Relaxed surfaces of Nb5P4 (I4/m)

Miller indices refer to the conventional cell with roughly a = 9.7 Å, c = 3.3 Å. A slab's termination, or an adsorbate's site, needn't be the most stable one. Unless it was free, the lattice is the bulk crystal's, which may come from another functional.

A (110) slab (10 Nb and 8 P atoms), relaxed in r2SCAN:
18
Lattice="3.4118 0 0 1.7059 6.8681 0 0 0 26.1619" pbc="T T F"
P 1.706 5.451 7.426
Nb 1.706 0.454 7.539
P 3.412 2.238 8.201
Nb 3.412 4.574 9.144
Nb 1.706 6.865 9.647
Nb 1.706 2.253 10.148
P 1.706 4.606 11.093
P 3.412 1.443 11.913
Nb 3.412 6.379 11.887
P 3.412 5.425 14.249
Nb 3.412 0.489 14.275
P 1.706 2.262 15.069
Nb 1.706 4.615 16.014
Nb 1.706 0.003 16.515
Nb 3.412 2.295 17.018
P 3.412 4.63 17.961
Nb 1.706 6.414 18.623
P 1.706 1.417 18.736
